Relaxed structures: amorphous Fe61P25Co14

A learned potential made each cell by melting and quenching, and DFT then relaxed it at 0 K.

A cell of the glass, with its volume free (Co14Fe60P24), relaxed in r2SCAN:
98
Lattice="10.451 0 0 0 10.451 0 0 0 10.451" pbc="T T T"
Co 2.782 0.715 0.032
P 0.897 2.131 0.064
Fe 3.967 4.906 0.203
Fe 7.564 2.837 0.292
Fe 5.957 8.754 0.343
P 0.315 8.309 0.424
Co 8.68 9.008 0.47
Fe 1.455 4.506 0.572
P 4.228 7.247 0.559
Fe 6.759 0.591 0.701
P 7.518 6.803 0.683
Fe 0.577 0.079 0.993
Fe 2.501 8.79 1.044
P 4.552 0.179 1.211
Co 6.517 4.908 1.238
Fe 9.068 4.88 1.472
P 3.565 3.31 1.633
Fe 9.674 2.485 1.652
P 8.87 0.241 1.785
Fe 0.88 6.545 1.982
Fe 5.628 2.331 2.115
Fe 1.597 2.323 2.216
Fe 3.346 6.223 2.316
Fe 8.903 7.318 2.298
Co 4.582 8.67 2.424
P 7.603 3.431 2.512
P 0.472 4.295 2.661
Fe 2.562 0.136 2.778
Fe 6.154 6.951 2.842
Fe 7.257 9.255 2.82
Fe 0.256 8.812 2.893
Fe 5.158 4.696 3.197
P 2.504 8.208 3.239
Fe 7.726 1.341 3.267
Co 10.303 0.693 3.401
Fe 5.089 0.453 3.515
Co 7.733 5.242 3.642
Fe 3.71 2.659 3.902
Fe 9.964 5.947 3.984
Fe 9.527 2.909 4.218
P 3.16 4.92 4.288
P 8.076 7.51 4.384
Co 1.747 6.706 4.544
Fe 1.437 1.838 4.57
Fe 6.436 3.012 4.596
Fe 1.193 4.124 4.739
Fe 4.33 6.787 4.773
Co 3.673 9.153 4.766
Fe 1.31 9.706 4.877
Fe 8.839 9.916 4.933
P 6.682 0.479 5.02
Fe 6.078 8.669 5.015
P 3.325 0.764 5.124
Fe 6.454 5.924 5.45
Fe 10.18 7.936 5.624
Co 4.694 4.151 5.725
P 8.338 4.28 5.655
Fe 8.057 1.96 6.118
Fe 10.385 0.946 6.158
P 0.458 5.825 6.249
Fe 5.182 1.721 6.506
Fe 2.579 2.528 6.558
Fe 2.549 4.99 6.574
Fe 8.013 8.014 6.608
P 4.294 8.327 6.636
Fe 0.195 3.411 6.853
Fe 2.162 7.481 7.126
P 0.865 9.499 7.109
Co 6.937 10.322 7.065
Fe 6.666 4.014 7.209
Fe 3.026 10.159 7.161
Fe 4.688 6.181 7.296
Co 9.005 5.529 7.381
P 6.904 6.297 7.725
Fe 9.198 9.976 7.872
P 9.222 1.954 7.995
Fe 5.998 8.406 7.986
Fe 4.384 3.627 8.081
Fe 10.321 7.644 8.173
Fe 1.012 1.11 8.477
P 3.499 1.466 8.475
Fe 0.822 5.369 8.512
Fe 6.752 1.965 8.592
P 3.106 5.54 8.703
Fe 2.105 3.341 8.9
Fe 3.773 8.447 8.994
Co 5.109 0.077 9.062
Fe 8.041 7.664 9.071
Co 1.497 9.242 9.225
P 7.347 9.964 9.253
Fe 9.853 3.639 9.494
Fe 7.931 5.045 9.503
P 5.931 4.081 9.643
Co 5.796 6.431 9.718
Fe 9.091 1.099 10.058
Fe 9.803 6.351 10.245
Fe 1.983 6.816 10.155
Fe 4.71 2.281 10.322

A cell of the glass, with its volume free (Co14Fe62P26), relaxed in r2SCAN:
102
Lattice="10.5652 0 0 0 10.5652 0 0 0 10.5652" pbc="T T T"
Fe 7.266 4.251 0.028
Fe 5.082 5.376 0.003
P 6.121 9.498 0.268
Fe 9.295 3.149 0.393
Fe 7.273 6.938 0.413
Fe 0.187 9.952 0.459
Fe 0.924 2.077 0.649
P 3.088 6.525 0.551
Fe 8.297 9.791 0.715
Fe 7.343 1.694 0.79
Fe 4.927 0.851 0.951
P 3.351 2.568 1.069
P 9.582 1.062 1.33
Fe 4 9.057 1.446
Fe 0.652 4.895 1.632
Fe 2.536 0.502 1.739
Fe 5.437 3.266 1.68
P 6.544 5.295 1.841
Fe 9.829 7.508 1.794
P 1.465 8.95 1.785
Co 8.811 5.171 1.981
Fe 4.899 6.862 1.976
Fe 3.322 4.684 2.054
Co 6.417 9.549 2.414
Fe 1.816 6.849 2.559
P 6.195 1.264 2.801
Fe 10.152 3.018 2.853
Fe 7.562 3.267 2.881
Fe 8.28 0.684 2.989
Fe 1.993 2.758 3.001
Fe 0.482 0.437 3.097
Fe 7.244 7.152 3.053
P 8.484 9.069 3.207
Co 10.118 6.208 3.698
P 5.022 8.309 3.67
Co 0.104 8.661 3.736
Fe 2.669 9.092 3.667
Fe 4.583 10.561 3.662
Fe 5.743 5.024 3.896
P 2.611 0.894 4.199
P 3.558 4.267 4.248
Fe 1.342 4.796 4.217
Fe 5.042 2.625 4.335
Fe 3.675 6.494 4.335
P 8.069 5.671 4.506
P 8.851 2.042 4.625
Co 6.843 1.304 5.036
Co 9.515 4.055 5.146
Fe 1.499 7.36 5.064
Fe 6.626 9.473 5.066
Fe 9.398 10.42 5.079
Fe 0.478 1.967 5.228
Co 8.655 7.837 5.175
Co 6.021 7.114 5.374
Fe 1.439 10.046 5.536
Fe 2.714 2.688 5.624
Fe 7.161 3.701 5.571
Fe 3.861 8.657 5.748
Fe 4.219 0.534 5.989
Fe 4.972 5.015 6.19
Fe 10.363 6.057 6.181
P 10.356 8.643 6.32
P 0.834 3.958 6.432
P 2.766 6.124 6.491
Fe 7.905 5.77 6.699
Fe 5.334 2.588 6.88
P 6.355 0.576 6.985
Fe 8.557 1.899 7.043
P 7.351 7.847 6.974
Co 0.045 0.598 7.205
Fe 8.389 9.848 7.201
Fe 5.706 9.154 7.441
Co 2.877 4.162 7.529
Fe 1.605 7.871 7.504
Fe 2.451 10.386 7.719
P 3.398 1.927 7.751
Co 6.773 4.095 8.027
P 3.762 8.486 8.117
Fe 0.991 2.545 8.199
Fe 9.376 4.164 8.245
Co 5.856 6.57 8.163
Co 9.552 7.118 8.184
Fe 0.917 5.479 8.335
P 4.725 4.6 8.502
Fe 10.512 9.264 8.591
Fe 3.2 6.399 8.808
P 7.748 5.842 8.994
Fe 6.825 0.47 9.174
P 7.712 2.551 9.189
Fe 7.506 8.567 9.189
P 1.053 0.523 9.408
Fe 9.301 0.908 9.41
Fe 4.509 10.34 9.378
Fe 5.247 2.621 9.73
Co 2.944 1.521 9.784
P 0.531 4.077 10.004
Fe 4.889 7.819 10.03
Fe 2.425 9.104 9.956
Fe 2.798 4.241 10.121
Fe 0.991 7.185 10.337
P 9.454 8.152 10.258
Fe 9.57 5.728 10.368

A cell of the glass, with its volume free (Co14Fe60P24), relaxed in r2SCAN:
98
Lattice="10.4407 0 0 0 10.4407 0 0 0 10.4407" pbc="T T T"
Co 1.677 5.13 0.045
P 1.695 9.124 0.036
Fe 0.203 7.337 0.32
Fe 8.641 8.758 0.41
Fe 3.837 8.564 0.475
Fe 5.162 0.358 0.589
P 9.922 5.19 0.741
Co 6.38 8.549 1.03
Fe 4.168 4.406 1.101
Fe 7.682 0.677 1.228
Fe 2.152 2.929 1.178
Fe 10.409 10.067 1.224
P 0.275 1.797 1.268
Co 6.088 2.658 1.32
Fe 2.972 6.483 1.327
Fe 2.744 0.309 1.382
P 5.298 6.834 1.728
Fe 6.622 5.059 1.773
P 4.067 2.161 1.869
Fe 8.488 6.633 2.126
Fe 1.826 8.422 2.218
Fe 9.925 3.668 2.259
P 7.812 3.15 2.495
P 10.122 8.113 2.481
Fe 0.696 6.016 2.599
P 6.022 10.087 2.561
Fe 9.293 1.242 2.981
Fe 8.22 9.349 2.985
Fe 4.295 8.491 3.123
Fe 1.508 1.722 3.269
Fe 2.335 4.273 3.269
Co 4.489 5.718 3.344
Fe 4.207 0.777 3.551
P 2.604 6.708 3.579
Co 6.65 7.27 3.617
P 2.478 9.928 3.607
Fe 6.88 1.529 3.736
Fe 5.195 3.43 3.707
Fe 0.184 9.832 3.842
Fe 7.886 4.98 4.03
P 10.365 4.63 4.188
Fe 9.587 7.041 4.568
P 3.091 2.548 4.736
Fe 8.883 2.897 4.746
Fe 6.177 9.933 4.766
Co 1.645 8.236 4.866
P 0 1.303 5.073
P 5.757 5.689 5.087
P 7.928 8.53 5.093
Fe 1.479 5.758 5.366
Fe 8.566 0.217 5.513
Fe 2.077 0.6 5.54
Co 1.112 3.18 5.458
Fe 3.853 6.979 5.479
Fe 4.022 9.474 5.742
Fe 4.786 1.567 5.792
Fe 6.691 3.807 5.875
P 6.959 1.597 6.038
Fe 3.878 4.312 6.001
Fe 5.947 7.9 6.102
Fe 7.819 6.353 6.165
Fe 9.562 4.752 6.313
Fe 0.177 9.534 6.296
Fe 0.214 6.97 7.022
Co 2.226 8.497 7.126
P 2.731 6.229 7.218
Co 8.536 8.565 7.163
Co 6.164 10.016 7.202
Fe 2.873 2.301 7.381
Co 5.501 5.692 7.421
Fe 0.166 1.567 7.495
Fe 1.314 4.439 7.628
P 1.918 0.096 7.747
P 8.893 0.101 7.832
Fe 5.425 2.917 7.76
Fe 4.321 7.881 7.944
Co 7.856 2.021 8.025
Fe 7.59 4.782 8.075
Fe 4.152 0.342 8.226
P 9.485 3.435 8.229
Fe 6.855 7.491 8.57
Fe 3.711 4.721 8.714
Co 0.202 9.325 8.805
P 9.216 7.482 8.896
Fe 10.021 5.475 8.976
Fe 2.234 7.132 9.312
P 2.189 3.212 9.39
P 5.422 9.122 9.413
Fe 7.311 10.212 9.399
P 6.506 1.92 9.735
Fe 5.918 4.315 9.743
Fe 1.629 1.008 9.772
Fe 9.371 1.014 9.912
Fe 4.161 2.265 9.896
Fe 5.079 6.546 9.986
Co 0.141 3.22 10.102
Fe 7.898 6.144 10.295
Fe 8.179 3.568 10.402

A cell of the glass, with its volume free (Co14Fe62P26), relaxed in r2SCAN:
102
Lattice="10.5651 0 0 0 10.5651 0 0 0 10.5651" pbc="T T T"
P 0.215 2.494 0.073
Fe 5.657 8.861 0.056
P 1.524 6.11 0.152
Fe 6.971 3.082 0.446
Co 6.36 0.766 0.577
P 5.048 6.64 0.592
P 2.091 9.641 0.6
Fe 4.08 10.554 0.761
Fe 8.879 1.558 1.001
Fe 10.497 10.111 0.974
Fe 8.04 9.587 1.19
Fe 2.202 3.806 1.259
Fe 9.53 3.989 1.395
Co 4.924 4.555 1.373
Fe 0.984 7.885 1.505
Fe 7.141 5.415 1.701
Co 2.986 6.069 1.898
Fe 9.007 7.255 1.856
P 3.014 1.529 1.951
Co 6.439 7.684 2.013
Co 0.744 1.77 2.112
P 5.844 9.79 2.132
Fe 3.776 8.441 2.191
Fe 0.478 5.715 2.373
Fe 5.133 2.405 2.46
P 7.391 3.253 2.722
P 9.566 0.409 2.833
Fe 7.264 0.898 2.83
Fe 2.029 10.102 3.035
P 0.554 3.63 3.236
P 3.986 4.303 3.37
Co 10.37 9.074 3.419
Fe 4.373 0.286 3.524
Fe 9.266 2.51 3.707
Fe 8.821 4.987 3.722
Fe 1.814 7.367 3.692
Fe 7.987 8.852 3.711
Co 2.608 2.556 3.864
Fe 4.282 6.547 3.939
Fe 6.175 4.613 3.98
P 6.667 6.762 3.954
P 9.935 7.006 4.049
Fe 5.563 8.761 4.196
Fe 0.667 1.081 4.537
Fe 1.999 4.957 4.452
P 3.452 8.647 4.774
Co 7.095 2.217 4.868
P 6.181 0.195 5.011
Fe 8.732 0.261 4.989
Fe 1.319 9.055 5.381
Fe 2.955 0.26 5.531
Fe 0.259 3.445 5.513
Co 4.035 4.568 5.651
Co 7.998 6.584 5.729
Fe 9.62 8.516 5.775
P 5.979 3.61 6.044
Fe 8.296 4.166 6.037
Fe 10.515 5.942 6.056
Fe 2.582 6.794 6.071
Fe 5.026 7.347 6.201
Fe 7.191 8.965 6.219
Fe 4.854 1.699 6.269
Fe 2.439 2.442 6.318
Fe 9.253 1.995 6.717
Fe 0.658 0.326 6.754
Co 5.004 9.842 6.866
Fe 7.079 0.878 7.045
Fe 1.918 4.557 7.226
Co 6.102 5.374 7.242
P 8.971 10.15 7.174
P 0.717 7.86 7.253
Fe 2.742 9.007 7.529
P 10.19 4.154 7.632
P 3.957 5.669 7.624
P 7.015 7.285 7.745
Fe 4.469 3.414 7.961
Fe 8.453 5.525 8.128
Fe 9.173 7.922 8.099
Fe 3.26 0.899 8.16
Fe 0.749 2.228 8.214
Fe 6.888 3.178 8.267
Fe 2.053 6.595 8.54
Fe 4.991 7.333 8.768
Fe 5.522 1.066 8.881
Fe 7.232 9.538 8.869
P 1.314 10.513 8.859
P 4.412 9.593 8.985
P 2.616 3.037 9.108
Fe 9.627 0.092 9.261
Fe 9.129 3.079 9.347
P 7.707 1.363 9.487
Co 0.87 4.361 9.571
Fe 0.833 8.481 9.552
Fe 5.95 4.988 9.686
Fe 3.466 5.075 9.898
Fe 7.426 7.176 10.162
P 8.242 4.936 10.27
P 9.34 8.478 10.312
Co 9.938 6.356 10.429
Fe 3.182 7.811 10.417
Fe 2.003 1.314 10.467
Fe 4.408 2.584 10.551
